Relaxed crystal structures

AlSbSe3 (Cmc21), relaxed in r2SCAN+rVV10:
{"group": "Cmc2_1", "cell": {"a": 3.969, "b": 21.903, "c": 6.34}, "sites": [["Al", "4a", 0, 0.1111, 0], ["Sb", "4a", 0, 0.3422, 0.0629], ["Se", "4a", 0, 0.086, 0.3596], ["Se", "4a", 0, 0.2092, 0.8424], ["Se", "4a", 0, 0.4366, 0.3358]]}

Zn2P2Se6 (R-3), relaxed in r2SCAN+rVV10:
{"group": "R-3", "cell": {"a": 6.277, "c": 20.019}, "sites": [["Zn", "6c", 0, 0, 0.1675], ["P", "6c", 0, 0, 0.4445], ["Se", "18f", 0.3313, 0.0035, 0.083]]}

AlAsSe3 (Cmc21), relaxed in r2SCAN+rVV10:
{"group": "Cmc2_1", "cell": {"a": 3.841, "b": 20.296, "c": 6.318}, "sites": [["Al", "4a", 0, 0.1226, 0], ["As", "4a", 0, 0.3381, 0.0681], ["Se", "4a", 0, 0.0965, 0.3639], ["Se", "4a", 0, 0.2235, 0.8079], ["Se", "4a", 0, 0.4331, 0.3408]]}

InAlSe3 (Cmc21), relaxed in r2SCAN+rVV10:
{"group": "Cmc2_1", "cell": {"a": 3.927, "b": 20.328, "c": 6.437}, "sites": [["Al", "4a", 0, 0.1172, 0], ["In", "4a", 0, 0.3348, 0.0633], ["Se", "4a", 0, 0.1027, 0.3638], ["Se", "4a", 0, 0.2216, 0.8169], ["Se", "4a", 0, 0.4362, 0.358]]}

Sn2P2Se6 (R-3), relaxed in r2SCAN+rVV10:
{"group": "R-3", "cell": {"a": 6.885, "c": 19.925}, "sites": [["Sn", "6c", 0, 0, 0.1862], ["P", "6c", 0, 0, 0.4439], ["Se", "18f", 0.2644, -0.0674, 0.0789]]}

Ge2P2Se6 (R-3), relaxed in r2SCAN+rVV10:
{"group": "R-3", "cell": {"a": 6.587, "c": 19.958}, "sites": [["Ge", "6c", 0, 0, 0.169], ["P", "6c", 0, 0, 0.4443], ["Se", "18f", 0.3131, -0.024, 0.0791]]}

Zn2P2Se6 (P-31m), relaxed in r2SCAN+rVV10:
{"group": "P-31m", "cell": {"a": 6.273, "c": 6.707}, "sites": [["Zn", "2c", "1/3", "2/3", 0], ["P", "2e", 0, 0, 0.1656], ["Se", "6k", 0.338, 0, 0.2497]]}

Zn2P2Se6 (P-31c), relaxed in r2SCAN+rVV10:
{"group": "P-31c", "cell": {"a": 6.277, "c": 13.347}, "sites": [["Zn", "2a", 0, 0, 0.25], ["Zn", "2d", "2/3", "1/3", 0.25], ["P", "4f", "1/3", "2/3", 0.1668], ["Se", "12i", 0.3328, 0.3286, 0.1246]]}
